Relaxed crystal structures

Bi4Al5Ir3O18 (P2), relaxed in r2SCAN:
{"group": "P2", "cell": {"a": 8.101, "b": 6.021, "c": 7.941, "beta": 89.95}, "sites": [["Ir", "1b", 0, 0.2636, 0.5], ["Ir", "1b", 0, 0.7554, 0.5], ["Ir", "1c", 0.5, 0.255, 0], ["Al", "1c", 0.5, 0.7351, 0], ["Bi", "2e", 0.174, 0.0186, 0.1698], ["Bi", "2e", 0.3292, -0.017, 0.6781], ["Al", "2e", 0.343, 0.5146, 0.35], ["Al", "2e", 0.1607, 0.4988, 0.8562], ["O", "1a", 0, 0.4753, 0], ["O", "1d", 0.5, 0.5343, 0.5], ["O", "2e", 0.2241, 0.2609, 0.3673], ["O", "2e", 0.2138, 0.7588, 0.3579], ["O", "2e", 0.2871, 0.2512, 0.8586], ["O", "2e", 0.2856, 0.7459, 0.8796], ["O", "2e", 0.4183, 0.5204, 0.1408], ["O", "2e", 0.0853, 0.5096, 0.6489], ["O", "2e", 0.4393, 0.9797, 0.1434], ["O", "2e", 0.0637, 0.0083, 0.659]]}

Bi6Al5IrTe6O36 (P321), relaxed in r2SCAN:
{"group": "P321", "cell": {"a": 8.852, "c": 10.005}, "sites": [["Ir", "1a", 0, 0, 0], ["Al", "2d", "1/3", "2/3", -0.0032], ["Te", "3e", 0.6584, 0, 0], ["Te", "1b", 0, 0, 0.5], ["Te", "2d", "1/3", "2/3", 0.497], ["Al", "3f", 0.668, 0, 0.5], ["Bi", "6g", 0.3387, 0.0041, 0.2512], ["O", "6g", 0.4495, 0.8729, 0.1032], ["O", "6g", 0.4629, 0.2573, 0.1099], ["O", "6g", 0.0957, 0.8713, 0.1055], ["O", "6g", 0.2089, 0.1254, 0.3948], ["O", "6g", 0.208, 0.7512, 0.3928], ["O", "6g", 0.5852, 0.1252, 0.3968]]}

KBiNiO3 (P21/m), relaxed in r2SCAN:
{"group": "P2_1/m", "cell": {"a": 3.516, "b": 7.008, "c": 7.951, "beta": 97.53}, "sites": [["Ni", "2a", 0, 0, 0], ["Bi", "2e", 0.6629, 0.25, 0.2686], ["K", "2e", 0.715, 0.75, 0.2759], ["O", "2e", 0.7719, 0.25, 0.0114], ["O", "4f", 0.2119, 0.0327, 0.2257]]}

Bi3SbO8 (P-1), relaxed in r2SCAN:
{"group": "P-1", "cell": {"a": 6.662, "b": 5.045, "c": 5.561, "alpha": 90.57, "beta": 105.17, "gamma": 66.65}, "sites": [["Sb", "1d", 0.5, 0, 0], ["Bi", "1h", 0.5, 0.5, 0.5], ["Bi", "2i", 0.0051, 0.2638, 0.2482], ["O", "2i", 0.3612, 0.8844, 0.6733], ["O", "2i", 0.3707, 0.7773, 0.1627], ["O", "2i", 0.2022, 0.3226, 0.9769], ["O", "2i", 0.1759, 0.5139, 0.4587]]}

Bi6Al5IrW6O36 (P321), relaxed in r2SCAN:
{"group": "P321", "cell": {"a": 8.782, "c": 10.024}, "sites": [["Ir", "1a", 0, 0, 0], ["Al", "2d", "1/3", "2/3", 0.0004], ["W", "3e", 0.6681, 0, 0], ["W", "1b", 0, 0, 0.5], ["W", "2d", "1/3", "2/3", 0.494], ["Al", "3f", 0.6696, 0, 0.5], ["Bi", "6g", 0.3441, 0.0055, 0.2527], ["O", "6g", 0.4541, 0.8755, 0.1023], ["O", "6g", 0.4595, 0.2522, 0.1064], ["O", "6g", 0.0954, 0.8734, 0.1135], ["O", "6g", 0.21, 0.1247, 0.3954], ["O", "6g", 0.2067, 0.7503, 0.3909], ["O", "6g", 0.5889, 0.1263, 0.398]]}

La2Bi4Al3Ir3O18 (P-3), relaxed in r2SCAN:
{"group": "P-3", "cell": {"a": 5.613, "c": 12.839}, "sites": [["La", "2c", 0, 0, 0.2457], ["Bi", "2d", "1/3", "2/3", 0.0915], ["Bi", "2d", "1/3", "2/3", 0.5705], ["Al", "1a", 0, 0, 0], ["Al", "2d", "1/3", "2/3", 0.331], ["Ir", "1b", 0, 0, 0.5], ["Ir", "2d", "1/3", "2/3", 0.8327], ["O", "6g", 0.03, 0.4426, 0.2465], ["O", "6g", 0.0735, 0.3063, 0.9127], ["O", "6g", 0.1054, 0.7424, 0.4229]]}

Bi2AlIrO6 (R-3), no spin, relaxed in r2SCAN:
{"group": "R-3", "cell": {"a": 5.633, "c": 12.809}, "sites": [["Bi", "6c", 0, 0, 0.2342], ["Al", "3a", 0, 0, 0], ["Ir", "3b", 0, 0, 0.5], ["O", "18f", 0.0356, 0.4421, 0.7586]]}

Bi23IrO36 (P1), relaxed in r2SCAN:
{"group": "P1", "cell": {"a": 10.024, "b": 11.111, "c": 11.046, "alpha": 100.37, "beta": 118.05, "gamma": 63.86}, "sites": [["Ir", "1a", 0.2772, 0.7526, 0.514], ["Bi", "1a", 0.4328, 0.7662, 0.1335], ["Bi", "1a", 0.098, 0.094, 0.4704], ["Bi", "1a", 0.7554, 0.4325, 0.7944], ["Bi", "1a", 0.5727, 0.2404, 0.863], ["Bi", "1a", 0.9194, 0.899, 0.5393], ["Bi", "1a", 0.2536, 0.5746, 0.2245], ["Bi", "1a", 0.6531, 0.6474, 0.5046], ["Bi", "1a", 0.3326, 0.9669, 0.8306], ["Bi", "1a", 0.0007, 0.3159, 0.1722], ["Bi", "1a", 0.3318, 0.3599, 0.4929], ["Bi", "1a", 0.6563, 0.0211, 0.154], ["Bi", "1a", 1.002, 0.6867, 0.8293], ["Bi", "1a", 0.9661, 0.0768, 0.8551], ["Bi", "1a", 0.6298, 0.4117, 0.1871], ["Bi", "1a", 0.7048, 0.2509, 0.4804], ["Bi", "1a", 0.0311, 0.9309, 0.1538], ["Bi", "1a", 0.3612, 0.5985, 0.7965], ["Bi", "1a", 0.4072, 0.0486, 0.3214], ["Bi", "1a", 0.0674, 0.3838, 0.6475], ["Bi", "1a", 0.7493, 0.7104, 0.9875], ["Bi", "1a", 0.5887, 0.9457, 0.6752], ["Bi", "1a", 0.9234, 0.6224, 0.3504], ["Bi", "1a", 0.2546, 0.2866, 0.003], ["O", "1a", 0.3581, 0.9077, 0.624], ["O", "1a", 0.0121, 0.2828, 0.9696], ["O", "1a", 0.6908, 0.6012, 0.3127], ["O", "1a", 0.6438, 0.0543, 0.3521], ["O", "1a", 0.9771, 0.7271, 0.025], ["O", "1a", 0.3113, 0.3948, 0.6866], ["O", "1a", 0.1971, 0.6072, 0.4071], ["O", "1a", 0.8651, 0.9321, 0.72], ["O", "1a", 0.5222, 0.2734, 0.0424], ["O", "1a", 0.8062, 0.3951, 0.6125], ["O", "1a", 0.1286, 0.0754, 0.2816], ["O", "1a", 0.462, 0.7392, 0.9482], ["O", "1a", 0.4722, 0.5838, 0.6658], ["O", "1a", 0.1636, 0.8917, 0.0377], ["O", "1a", 0.8255, 0.2224, 0.3537], ["O", "1a", 0.1931, 0.7873, 0.6571], ["O", "1a", 0.8493, 0.102, 0.9842], ["O", "1a", 0.5186, 0.4288, 0.3166], ["O", "1a", 0.5919, 0.86, 0.4861], ["O", "1a", 0.2486, 0.192, 0.8135], ["O", "1a", 0.9231, 0.5331, 0.1587], ["O", "1a", 0.4134, 0.1385, 0.5116], ["O", "1a", 0.7448, 0.8052, 0.1753], ["O", "1a", 0.079, 0.4688, 0.8435], ["O", "1a", 0.3107, 0.7399, 0.3277], ["O", "1a", 0.9551, 0.0786, 0.5982], ["O", "1a", 0.612, 0.4213, 0.9162], ["O", "1a", 0.0645, 0.9113, 0.4057], ["O", "1a", 0.7238, 0.2481, 0.7382], ["O", "1a", 0.3806, 0.5937, 0.0891], ["O", "1a", 0.4027, 0.0581, 0.0685], ["O", "1a", 0.0748, 0.4006, 0.407], ["O", "1a", 0.7455, 0.729, 0.7447], ["O", "1a", 0.5874, 0.9313, 0.9152], ["O", "1a", 0.9236, 0.6039, 0.593], ["O", "1a", 0.2574, 0.2704, 0.2551]]}

Bi6Sc5IrTe6O36 (P321), relaxed in r2SCAN:
{"group": "P321", "cell": {"a": 9.254, "c": 9.795}, "sites": [["Ir", "1a", 0, 0, 0], ["Sc", "2d", "1/3", "2/3", -0.0027], ["Te", "3e", 0.6693, 0, 0], ["Te", "1b", 0, 0, 0.5], ["Te", "2d", "1/3", "2/3", 0.4991], ["Sc", "3f", 0.6661, 0, 0.5], ["Bi", "6g", 0.3356, 0.0033, 0.2498], ["O", "6g", 0.4715, 0.8882, 0.1097], ["O", "6g", 0.4429, 0.2444, 0.1138], ["O", "6g", 0.096, 0.8772, 0.1043], ["O", "6g", 0.1993, 0.1098, 0.39], ["O", "6g", 0.2228, 0.7553, 0.3904], ["O", "6g", 0.5765, 0.1345, 0.3902]]}
